Relaxed structures: Fe4SiGe3

In Fe4SiGe3, every Ge atom was replaced by Ti or Ga. Each began in the structure of Fe4SiGe3, and the atoms and the lattice relaxed within its symmetry.

Fe4SiGe3 (Im-3m), relaxed in PBEsol (VASP):
{"group": "Im-3m", "cell": {"a": 5.654}, "sites": [["Fe", "8c", 0.25, 0.25, 0.25], ["Ge", "6b", 0, 0, 0.5], ["Si", "2a", 0, 0, 0]]}

Fe4Ti3Si (Im-3m), relaxed in PBEsol (VASP):
{"group": "Im-3m", "cell": {"a": 5.726}, "sites": [["Fe", "8c", 0.25, 0.25, 0.25], ["Si", "2a", 0, 0, 0], ["Ti", "6b", 0, 0, 0.5]]}

Fe4Ga3Si (Im-3m), spin-polarized, relaxed in PBEsol (VASP):
{"group": "Im-3m", "cell": {"a": 5.646}, "sites": [["Fe", "8c", 0.25, 0.25, 0.25], ["Ga", "6b", 0, 0, 0.5], ["Si", "2a", 0, 0, 0]]}
